Relaxed surfaces of Rb3AsTe3 (C2/c)

Miller indices refer to the conventional cell with roughly a = 16.9 Å, b = 13.5 Å, c = 9.9 Å, beta = 101.3°. A slab's termination, or an adsorbate's site, needn't be the most stable one. Unless it was free, the lattice is the bulk crystal's, which may come from another functional.

A (110) slab (4 As, 12 Rb and 12 Te atoms), relaxed in r2SCAN+rVV10 with the first 12 atoms held:
28
Lattice="10.0513 0 0 1.5247 10.6592 0 0 0 25.3011" pbc="T T F"
Te 4.595 3.398 10.656
Rb 7.538 5.215 11.558
Rb 3.816 7.181 11.651
Te 7.184 8.881 11.729
As 9.828 8.739 12.011
Te 9.621 2.181 12.131
Te 10.482 6.447 13.17
As 1.748 10.549 13.29
Rb 6.235 1.448 13.65
Te 4.392 10.407 13.572
Rb 2.513 3.413 13.743
Te 5.456 5.231 14.646
Te 7.963 4.245 8.149
Te 4.37 6.618 8.113
Rb 7.715 7.738 8.109
As 5.321 4.216 8.202
Rb 1.303 4.982 9.524
Rb 7.302 1.031 9.61
Te 10.95 8.639 9.645
Rb 2.288 0.422 10.093
Rb 7.763 8.206 15.208
Rb 2.749 7.597 15.691
Te 10.678 10.649 15.656
Rb 8.749 3.646 15.777
As 4.73 4.413 17.099
Rb 2.337 0.891 17.192
Te 5.681 2.011 17.188
Te 2.088 4.383 17.152

A (110) slab (4 As, 12 Rb and 12 Te atoms), relaxed in r2SCAN+rVV10 with the first 14 atoms held:
28
Lattice="10.0513 0 0 1.5247 10.6592 0 0 0 27.4028" pbc="T T F"
Te 9.18 0.109 11.471
Rb 8.842 3.879 11.474
Rb 2.727 7.643 11.687
Rb 2.513 0.717 12.831
As 4.802 4.53 12.935
Te 2.158 4.28 13.128
Te 5.897 2.169 13.17
Te 5.679 8.49 14.233
Te 9.418 6.379 14.275
As 6.774 6.13 14.468
Rb 9.063 9.942 14.571
Rb 8.849 3.017 15.716
Rb 2.734 6.78 15.929
Te 2.396 10.551 15.932
Te 9.664 2.396 8.144
As 0.28 0.071 9.077
Rb 6.351 1.696 9.485
Rb 2.622 3.43 9.459
Te 4.451 10.535 9.462
Te 5.48 5.271 10.494
Rb 7.314 8.421 11.028
Rb 4.262 2.238 16.375
Te 6.096 5.388 16.909
Te 7.125 0.124 17.941
Rb 8.954 7.229 17.943
Rb 5.225 8.963 17.918
As 11.296 10.588 18.326
Te 1.912 8.263 19.259

A (010) slab (8 As, 24 Rb and 24 Te atoms), relaxed in r2SCAN+rVV10:
56
Lattice="10.0513 0 0 3.0494 16.4478 0 0 0 28.7328" pbc="T T F"
Rb 3.261 3.406 8.231
Rb 4.814 13.042 8.231
Te 11.193 6.386 8.517
Te 6.933 10.061 8.517
Rb 7.538 0 8.655
Rb 4.038 8.224 9.172
Te 0.828 1.059 9.373
Te 7.247 15.388 9.373
Rb 7.887 6.545 10.148
Rb 10.239 9.903 10.148
Te 7.151 2.874 10.755
Te 10.976 13.574 10.755
As 9.795 2.876 10.922
As 1.713 5.31 10.851
As 6.362 11.138 10.851
As 8.331 13.571 10.922
Te 4.381 5.253 11.175
Te 3.694 11.195 11.175
Rb 3.822 1.558 11.916
Rb 4.253 14.89 11.916
Te 10.725 6.972 12.572
Te 7.402 9.476 12.572
Rb 7.538 0 12.982
Rb 4.038 8.224 13.223
Te 0.41 2.037 13.359
Te 7.665 14.411 13.359
Rb 7.724 4.637 13.985
Rb 10.403 11.811 13.985
Rb 2.698 4.637 14.748
Rb 5.377 11.811 14.748
Te 5.436 2.037 15.374
Te 12.691 14.411 15.374
Rb 9.063 8.224 15.509
Rb 2.513 0 15.751
Te 5.699 6.972 16.161
Te 2.376 9.476 16.161
Rb 8.848 1.558 16.817
Rb 9.279 14.89 16.817
Te 9.406 5.253 17.558
Te 8.72 11.195 17.558
As 4.769 2.876 17.811
As 3.306 13.571 17.811
As 6.739 5.31 17.882
As 11.387 11.138 17.882
Te 2.125 2.874 17.978
Te 5.95 13.574 17.978
Rb 2.861 6.545 18.584
Rb 5.214 9.903 18.584
Te 5.853 1.059 19.36
Te 12.273 15.388 19.36
Rb 9.063 8.224 19.561
Rb 2.513 0 20.078
Te 6.168 6.386 20.216
Te 1.907 10.061 20.216
Rb 8.287 3.406 20.502
Rb 9.84 13.042 20.502

A (111) slab (8 As, 24 Rb and 24 Te atoms), relaxed in r2SCAN+rVV10:
56
Lattice="10.7677 0 0 -3.6494 15.307 0 0 0 28.7711" pbc="T T F"
Rb -0.251 9.316 8.22
Rb 2.987 6.2 8.35
Te -0.615 5.597 8.514
Rb -1.42 14.279 8.52
Te 1.693 12.61 8.876
Te 3.642 2.797 9.099
Te 7.622 10.981 9.305
Rb 0.244 2.352 9.974
Rb 7.168 3.658 10.029
Rb 4.208 10.487 9.979
Te 4.876 15.181 10.154
Te 5.72 7.252 10.592
As 7.92 8.723 10.704
As 2.65 14.046 10.883
As 4.447 1.101 10.993
As -0.755 6.503 10.962
Te 1.424 8.01 11.215
Rb -0.082 11.414 11.951
Te -1.366 15.281 11.968
Rb 3 4.901 12.071
Rb 6.76 12.815 12.243
Te -0.594 4.478 12.687
Te 3.251 12.441 12.943
Te 5.315 2.424 13.12
Te 7.867 9.413 13.228
Rb 4.126 8.865 13.847
Rb 8.438 0.634 13.888
Rb 6.925 5.841 13.882
Rb 1.617 2.204 14.889
Rb 0.104 7.411 14.883
Rb 0.767 14.487 14.924
Te -2.974 13.939 15.543
Te 3.226 5.621 15.651
Te 1.641 10.911 15.828
Te 9.136 3.567 16.084
Rb -1.868 10.537 16.528
Rb 5.542 3.144 16.7
Te 6.258 8.071 16.803
Rb 4.974 11.938 16.82
Te 7.118 0.035 17.556
As 9.297 1.542 17.809
As 4.095 6.944 17.778
As 2.242 9.306 17.888
As -3.028 14.629 18.067
Te 2.821 0.793 18.179
Te 0.016 8.171 18.618
Rb 1.374 4.387 18.742
Rb 8.298 5.693 18.797
Rb 0.684 12.865 18.792
Te -2.73 12.371 19.466
Te 4.9 5.248 19.672
Te 3.199 10.742 19.895
Te 9.156 2.448 20.257
Rb 6.312 9.073 20.251
Rb 5.554 1.845 20.421
Rb 5.143 14.036 20.551

A (210) slab (12 As, 36 Rb and 36 Te atoms), relaxed in r2SCAN+rVV10 with the first 28 atoms held:
84
Lattice="10.0513 0 0 3.0494 31.7225 0 0 0 25.8247" pbc="T T F"
Te 9.398 12.294 11.466
Te 5.456 29.2 11.582
Te 8.096 5.491 11.718
Te 7.893 18.965 12.042
As 8.75 2.945 12.056
As 5.249 18.666 12.142
Rb 8.842 27.591 12.089
Rb 6.014 8.544 12.178
Te 1.343 2.718 12.276
Rb 7.324 15.315 12.293
Rb 2.513 24.159 12.328
Rb 2.298 14.691 12.671
Te 4.155 20.972 12.699
Rb 4.71 4.298 12.91
Rb 2.292 10.369 12.914
Te 5.897 25.417 13.126
Rb 7.753 31.698 13.153
Te 5.659 11.948 13.549
Rb 7.538 22.23 13.497
Rb 12.779 31.074 13.532
Rb 0.988 6.122 13.647
Rb 11.261 18.798 13.736
As 4.802 27.723 13.683
As 8.303 11.721 13.768
Te 12.209 27.424 13.783
Te 8.957 9.176 14.106
Te 4.595 17.189 14.243
Te 7.656 2.373 14.359
Rb 9.015 30.851 7.628
Te 8.104 2.147 7.996
Te 4.006 19.058 8.115
As 10.318 24.703 8.355
Te 9.555 27.209 8.38
As 3.777 8.476 8.584
Te 6.393 8.661 8.615
Rb 1.514 14.028 8.556
Rb 7.238 17.552 8.705
Rb 5.822 5.015 8.764
Te 2.885 24.513 8.819
Rb 0.748 4.477 9.209
Te 2.741 10.743 9.333
Rb 6.276 26.092 9.537
Rb 5.818 21.853 9.622
Rb 0.794 0.257 9.664
Te 4.21 1.694 9.681
Rb 11.391 20.93 9.725
Rb 6.035 12.032 9.821
Te 4.589 15.291 9.762
Te 10.747 17.174 10.117
As 6.807 1.674 10.233
As 3.338 17.594 10.155
Rb 12.49 27.823 10.158
Rb 9.751 8.825 10.25
Te 9.147 23.802 10.545
Te 3.067 6.927 10.631
Te 10.497 30.897 10.786
Te 9.606 15.492 15.039
Te 3.935 7.739 15.194
Te 10.955 22.587 15.28
Rb 7.303 5.841 15.574
As 10.247 12.993 15.592
Rb 7.612 18.566 15.666
As 6.714 28.795 15.67
Te 9.355 29.215 15.707
Rb 0.966 2.634 16.003
Te 2.792 12.973 16.144
Rb 8.712 25.459 16.099
Te 5.462 31.098 16.063
Rb 6.208 14.41 16.161
Rb 4.233 24.536 16.203
Rb 3.775 20.297 16.288
Te 4.26 3.924 16.491
Rb 6.254 10.189 16.616
Te 7.167 21.876 17.005
Rb 1.179 9.651 17.061
Rb 2.813 28.837 17.12
Te 0.609 6.006 17.21
As 3.225 6.191 17.241
Rb 5.488 0.639 17.269
Te 10.547 19.18 17.445
As 9.784 21.686 17.469
Te 6.046 27.331 17.71
Te 8.949 12.519 17.828
Rb 11.088 15.538 18.197

A (31-1) slab (12 As, 36 Rb and 36 Te atoms), relaxed in r2SCAN+rVV10 with the first 32 atoms held:
84
Lattice="13.65 0 0 -0.4593 16.875 0 0 0 30.5117" pbc="T T F"
Rb 11.06 14.28 12.563
Rb 8.4 0.396 12.817
Rb 6.517 8.723 12.828
Rb 3.397 11.713 13.082
Rb 1.27 15.655 13.531
Rb 1.643 6.99 13.634
Rb 4.418 2.018 13.653
Te 4.94 15.089 13.814
As 7.45 5.08 14.211
As 7.138 13.648 14.152
Te 4.922 5.712 14.411
Te 12.295 0.253 14.913
Te 1.262 3.657 14.952
Rb 11.176 4.052 14.989
Te -0.043 12.472 14.951
Te 12.289 8.334 15.075
Te 8.906 6.942 15.437
Rb 10.019 11.225 15.523
Te 7.588 2.804 15.561
Te 6.283 11.62 15.56
Te 8.9 15.023 15.598
Te 2.623 9.564 16.101
As 0.096 10.196 16.301
As 0.407 1.629 16.36
Te 2.606 0.188 16.698
Rb 5.903 8.287 16.877
Rb 3.127 13.259 16.859
Rb 5.816 16.496 16.981
Rb 4.148 3.563 17.43
Rb 1.028 6.554 17.684
Rb 12.796 14.88 17.695
Rb 10.135 0.996 17.949
Rb 2.102 11.159 8.207
Rb 10.84 5.52 8.568
Rb 8.38 9.453 8.742
Rb 9.128 0.913 8.848
Te 12.27 9.031 8.863
Rb 11.323 12.821 9.018
As 0.78 7.488 9.209
As 0.723 15.784 9.272
Te 11.864 16.377 9.634
Te 7.436 6.254 9.911
Te 5.5 11.065 9.984
Te 8.227 14.418 10.047
Te 6.07 2.167 10.212
Rb 4.606 14.88 10.172
Rb 3.883 5.169 10.442
Te 2.682 0.651 10.51
Te 2.574 8.779 10.642
Te 0.929 13.49 10.649
Te -0.02 5.594 10.789
Te 10.032 3.356 11.327
As 7.496 4.038 11.376
As 7.255 12.422 11.437
Rb 13.382 2.143 11.846
Te 9.445 10.926 11.763
Rb 10.433 7.146 12.075
Rb 13.187 10.306 12.107
Rb 8.008 4.97 18.405
Rb 10.762 8.131 18.437
Te 11.751 4.351 18.749
Rb 7.813 13.134 18.666
As 0.29 2.854 19.074
As 0.049 11.239 19.136
Te 11.164 11.92 19.185
Te 7.565 9.682 19.723
Te 6.617 1.787 19.862
Te 4.971 6.497 19.87
Te 4.863 14.626 20.002
Rb 3.662 10.107 20.07
Rb 2.939 0.396 20.339
Te 1.476 13.11 20.3
Te 12.968 0.858 20.464
Te 2.046 4.212 20.528
Te 0.109 9.022 20.601
Te 8.872 15.774 20.878
As 6.363 16.368 21.24
As 6.765 7.788 21.302
Rb 9.873 2.456 21.494
Te 8.926 6.245 21.649
Rb 12.068 14.364 21.664
Rb 12.816 5.824 21.77
Rb 10.355 9.757 21.943
Rb 5.443 4.117 22.304

A (11-1) slab (8 As, 24 Rb and 24 Te atoms), relaxed in r2SCAN+rVV10 with the first 26 atoms held:
56
Lattice="10.7677 0 0 0.8029 13.6264 0 0 0 31.0099" pbc="T T F"
Te 0.959 8.475 12.238
Te 6.226 1.421 12.492
Rb 4.538 9.164 12.797
Rb 9.702 2.196 12.959
Te 4.817 5.471 13.19
Rb 8.452 7.072 13.556
Te 0.787 12.476 13.787
As 5.604 3.223 14.351
As 0.725 9.948 14.444
Rb 4.472 13.034 14.453
Rb 1.645 6.16 15.046
Te 7.246 10.319 15.077
Te 1.559 2.423 15.419
Te 7.786 3.95 15.591
Te 2.901 9.68 15.933
Rb 7.7 0.213 15.964
Rb 5.676 6.965 16.557
As 9.422 10.052 16.566
As 3.741 3.151 16.658
Te 9.36 7.524 17.223
Rb 1.696 12.927 17.454
Te 4.527 0.902 17.82
Rb 10.41 4.177 18.05
Rb 5.61 10.836 18.213
Te 3.119 4.953 18.518
Te 9.188 11.525 18.772
Te 2.871 3.189 8.42
Te 8.676 11.199 8.387
Rb 6.021 0.705 8.61
As 0.319 3.646 8.808
Rb 9.907 7.849 8.882
As 6.327 10.159 8.873
Te 9.8 1.457 9.423
Rb 3.33 6.44 9.934
Rb 1.472 11.885 10.128
Te 6.703 7.968 10.311
Rb 7.281 4.288 10.479
Te 5.157 11.84 10.566
Te 10.91 5.105 11.058
Rb 2.722 2.556 11.849
Rb 8.516 11.392 11.923
Rb 1.632 8.608 19.087
Rb 6.622 3.818 19.161
Te 9.203 1.268 19.952
Te 4.99 8.16 20.444
Rb 2.064 2.085 20.531
Te 3.444 12.032 20.699
Rb 8.675 8.115 20.882
Rb 6.817 13.56 21.076
Te 10.313 4.916 21.586
As 3.82 9.84 22.137
Rb 11.008 12.151 22.128
As 9.026 2.728 22.202
Rb 3.324 5.668 22.4
Te 6.473 3.185 22.59
Te 1.471 8.801 22.623

A (20-1) slab (8 As, 24 Rb and 24 Te atoms), relaxed in r2SCAN+rVV10 with the first 24 atoms held:
56
Lattice="13.5627 0 0 -6.7814 11.8463 0 0 0 30.4448" pbc="T T F"
As -3.473 9.483 13.213
Te -1.79 3.317 13.299
Rb 0.365 0.246 13.496
Te 7.738 2.555 13.455
Rb 1.128 5.426 13.478
Rb 5.365 5.426 13.478
Te 7.738 8.297 13.501
Rb 0.365 10.606 13.46
As 10.09 1.369 13.743
Te -1.79 7.535 13.657
Rb 4.187 9.199 14.928
Te -3.165 11.338 15.099
Te 3.165 3.132 15.346
Rb 9.376 5.27 15.517
As 10.254 1.254 16.702
Te 1.79 6.935 16.788
Rb 6.416 2.377 16.949
Te 5.825 6.173 16.944
Te 12.606 0.068 16.99
Rb -0.365 3.864 16.985
Rb -1.128 9.043 16.967
Rb 8.198 9.043 16.967
Te 1.79 11.152 17.146
As 3.473 4.986 17.232
Rb 3.777 1.734 8.179
Te -3.595 7.707 8.43
As 3.529 5.778 9.621
Rb -0.135 7.422 9.882
Rb 6.503 8.334 9.871
Te -1.114 10.891 9.9
Te -5.19 11.412 9.939
Rb -1.03 1.861 10.049
Rb 7.997 1.576 10.065
Te 5.773 4.447 10.065
Te 1.678 4.027 10.182
As -3.369 9.522 10.259
Rb 9.384 5.666 11.505
Te 3.288 7.652 11.451
Te 3.616 11.419 11.804
Rb 4.054 1.631 12.09
Rb 2.727 0.991 18.355
Te 9.947 3.05 18.641
Rb 4.178 8.803 18.94
Te -3.288 6.818 18.994
As 3.369 4.947 20.186
Te -1.678 10.442 20.263
Rb 7.811 0.761 20.395
Rb 12.347 1.047 20.38
Te 7.79 10.023 20.38
Te 5.19 3.057 20.506
Te 1.114 3.578 20.544
Rb 7.06 6.135 20.574
Rb 0.135 7.047 20.563
As -3.529 8.691 20.824
Te 3.595 6.763 22.015
Rb 3.005 0.889 22.266

A (101) slab (12 As, 36 Rb and 36 Te atoms), relaxed in r2SCAN+rVV10 with the first 40 atoms held:
84
Lattice="13.5627 0 0 0 21.0275 0 0 0 27.8589" pbc="T T F"
Rb 2.595 4.731 11.926
As 10.09 9.421 11.881
Rb 4.187 15.244 11.926
As 10.254 19.935 11.881
Rb 2.595 0.641 12.002
Rb 7.909 2.686 11.964
Rb 12.146 2.686 11.964
As 10.254 6.464 12.047
Rb 4.187 11.155 12.002
Rb 8.198 13.2 11.964
Rb 12.435 13.2 11.964
As 10.09 16.978 12.047
Te 7.738 9.82 13.035
Te 12.606 20.334 13.035
Rb 6.416 6.325 13.188
Rb 0.365 16.839 13.188
Te 3.165 7.992 13.788
Te 11.773 10.047 13.779
Te 3.616 18.506 13.788
Te 8.571 20.561 13.779
Te 4.992 2.708 14.08
Te 9.947 4.762 14.071
Te 1.79 13.221 14.08
Te 10.397 15.276 14.071
Rb 13.198 6.43 14.671
Rb 7.146 16.943 14.671
Te 0.956 2.934 14.824
Te 5.825 13.448 14.824
As 3.473 6.29 15.812
As 3.308 16.804 15.812
Rb 10.968 1.6 15.857
Rb 9.376 8.024 15.933
Rb 1.128 10.069 15.895
Rb 5.365 10.069 15.895
Rb 9.376 12.113 15.857
Rb 10.968 18.538 15.933
Rb 1.416 20.582 15.895
Rb 5.654 20.582 15.895
As 3.308 3.333 15.978
As 3.473 13.847 15.978
Rb 3.322 5.309 8.083
Rb 3.46 15.823 8.083
As 3.173 1.161 8.246
As 3.608 11.674 8.246
Rb 11.065 3.92 8.456
Rb 9.279 14.434 8.456
Te 1.033 2.477 9.143
Te 3.641 9.147 9.113
Te 5.749 12.991 9.143
Te 3.14 19.661 9.113
Rb 7.296 9.377 9.353
Rb 13.048 19.891 9.353
Te 4.999 2.423 9.621
Te 1.782 12.937 9.621
Te 9.949 0.684 9.896
Te 10.396 11.197 9.896
Te 8.51 5.817 10.193
Te 11.834 16.331 10.193
Rb 0.194 9.547 10.503
Rb 6.587 20.06 10.503
Te 12.633 6.038 10.939
Te 7.711 16.552 10.939
Te 5.811 6.716 16.91
Te 0.97 17.23 16.91
Rb 7.026 3.255 17.396
Rb 13.318 13.769 17.396
Te 1.706 6.93 17.723
Te 5.076 17.444 17.723
Te 3.66 1.552 17.952
Te 3.122 12.066 17.952
Te 11.76 10.417 18.169
Te 8.584 20.931 18.169
Rb 0.557 3.224 18.498
Rb 6.224 13.738 18.498
Te 7.763 10.3 18.615
Te 12.581 20.814 18.615
Te 10.505 3.596 18.765
Te 9.839 14.11 18.765
Rb 11.899 7.029 19.413
Rb 4.365 8.842 19.437
Rb 8.445 17.542 19.413
Rb 2.416 19.356 19.437
As 10.481 1.048 19.579
As 9.864 11.562 19.579

A (100) slab (8 As, 24 Rb and 24 Te atoms), relaxed in r2SCAN+rVV10:
56
Lattice="10.0513 0 0 0 13.5627 0 0 0 31.3417" pbc="T T F"
Rb 6.032 0.424 8.132
Rb 1.006 13.138 8.132
As 0.219 3.53 8.437
As 5.244 10.033 8.437
Te 2.792 2.932 8.641
Te 7.818 10.631 8.641
Te 9.715 5.709 9.757
Te 4.689 7.853 9.757
Rb 6.226 4.442 9.948
Rb 1.201 9.121 9.948
Te 9.006 1.796 9.995
Te 3.981 11.767 9.995
Rb 2.657 5.293 11.489
Rb 7.683 8.27 11.489
Rb 2.377 1.109 11.642
Rb 7.403 12.454 11.642
Te 5.82 1.846 12.802
Te 0.794 11.717 12.802
Rb 8.842 4.126 13.101
Rb 3.817 9.437 13.101
Te 5.501 5.871 13.548
Te 0.476 7.691 13.548
Te 2.159 3.242 14.52
As 4.809 3.513 14.542
As 9.835 10.05 14.542
Te 7.184 10.321 14.52
Rb 8.77 0.293 15.182
Rb 3.744 13.27 15.182
Rb 2.806 6.488 16.16
Rb 7.832 7.074 16.16
As 6.766 3.268 16.8
Te 9.417 3.54 16.822
Te 4.392 10.023 16.822
As 1.741 10.294 16.8
Te 6.075 0.91 17.794
Te 1.049 12.653 17.794
Rb 2.734 2.655 18.241
Rb 7.759 10.907 18.241
Te 5.756 4.935 18.54
Te 0.73 8.627 18.54
Rb 9.199 5.672 19.7
Rb 4.173 7.89 19.7
Rb 8.919 1.489 19.853
Rb 3.893 12.074 19.853
Te 2.57 4.985 21.347
Te 7.595 8.577 21.347
Rb 5.35 2.339 21.393
Rb 0.324 11.223 21.393
Te 1.861 1.072 21.584
Te 6.887 12.491 21.584
Te 8.784 3.85 22.701
Te 3.758 9.713 22.701
As 1.306 3.251 22.904
As 6.332 10.311 22.904
Rb 5.544 6.357 23.21
Rb 0.519 7.206 23.21

A (001) slab (8 As, 24 Rb and 24 Te atoms), relaxed in r2SCAN+rVV10 with the first 31 atoms held:
56
Lattice="10.7677 0 0 -2.2261 10.5351 0 0 0 35.5557" pbc="T T F"
Rb 3.028 2.935 12.781
Te -0.248 4.856 12.891
Rb 9.835 1.226 13.146
Rb 6.942 4.925 13.776
Rb -1.157 8.217 13.776
Rb 2.725 6.991 14.406
Te 6.134 8.412 14.66
Rb 5.804 0.684 14.77
As -0.014 4.27 15.478
Te 2.119 0.586 15.633
Te 4.233 4.067 16.184
Te 8.578 3.006 16.309
Te -0.075 6.487 16.86
As 2.057 2.803 17.015
Rb 7.008 6.389 17.723
Te 4.451 9.196 17.833
Rb 10.087 0.082 18.087
Rb 5.87 2.148 18.717
Rb 0.975 9.392 18.717
Rb 2.977 5.847 19.348
Te 2.291 2.217 19.602
Rb 9.784 4.138 19.712
As 5.073 9.089 20.42
Te 9.118 7.764 20.575
Te 6.149 4.976 21.125
Te 8.085 0.944 21.251
Te 2.891 8.691 21.801
As 6.936 7.366 21.956
Rb 4.451 1.781 22.664
Te 1.176 3.702 22.774
Rb 0.49 0.072 23.028
Te 2.916 10.47 7.95
Rb 8.687 0.979 8.64
Rb 4.186 3.407 8.646
Rb 1.841 0.103 9.129
Te 0.656 3.379 9.273
Rb 1.587 6.816 9.889
Rb 8.32 5.173 9.997
As 3.642 10.261 10.466
Te 7.875 8.783 10.712
Te 6.48 2.184 11.286
Te 4.819 6.057 11.263
As 5.619 8.451 12.028
Te 1.561 9.809 11.997
Rb 8.343 3.79 23.603
Rb 0.215 7.18 23.655
Rb 4.086 5.888 24.128
Te 7.522 7.271 24.556
Rb 4.884 10.196 24.836
As 1.28 3.31 25.403
Te 1.087 10.237 25.398
Te 5.521 3.057 25.875
Te 10.038 1.896 26.152
As 3.255 1.982 26.519
Te 1.327 5.536 26.647
Rb 8.538 4.955 27.458

A (021) slab (8 As, 24 Rb and 24 Te atoms), relaxed in r2SCAN+rVV10 with the first 22 atoms held:
56
Lattice="13.65 0 0 5.6453 14.6885 0 0 0 26.6229" pbc="T T F"
Te 5.133 0.104 11.227
Te 9.201 9.403 11.269
Rb 12.641 7.462 11.82
Rb 10.906 2.296 11.858
Te 14.801 4.364 12.228
Te 15.527 9.916 12.182
Te 6.795 13.639 12.338
Te 5.112 6.131 12.487
Rb 5.613 9.836 12.571
As 9.322 13.372 12.945
Rb 8.782 6.351 13.081
Rb 4.235 2.83 13.542
As 9.34 10.497 13.678
Te 7.905 3.049 14.136
Rb 13.049 14.033 14.052
Te 11.867 10.23 14.285
Te 11.866 4.816 14.395
Te 16.785 13.953 14.44
Rb 14.025 1.718 14.803
Rb 15.761 6.884 14.765
Te 7.883 9.076 15.396
Te 9.461 14.466 15.354
Rb 10.668 8.023 8.133
As 10.1 2.318 8.224
Rb 13.694 4.91 8.562
Te 14.04 8.728 8.57
Te 12.497 1.456 8.719
Te 3.715 4.601 8.811
Te 4.515 10.299 8.864
Rb 6.227 7.155 9.131
Rb 7.611 12.08 9.297
Te 9.903 4.827 9.449
Te 8.595 0.667 9.563
As 16.302 8.744 9.963
Rb 2.097 1.666 10.076
Rb 6.7 3.397 10.507
Rb 16.912 13.123 10.618
Rb 12.627 11.532 10.653
As 2.946 5.873 10.957
As 10.071 3.307 15.666
Rb 15.4 10.745 16.005
Rb 6.035 12.337 15.97
Rb 6.317 5.783 16.116
Rb 10.92 7.515 16.547
As 10.365 0.436 16.66
Te 4.422 8.513 17.06
Te 3.113 4.353 17.174
Rb 11.051 11.789 17.325
Rb 6.789 2.026 17.492
Te 9.301 4.579 17.812
Te 14.147 13.57 17.759
Te 14.17 7.725 17.904
Te 12.627 0.452 18.053
Rb 12.973 4.27 18.061
As 2.917 6.862 18.399
Rb 2.349 1.158 18.489
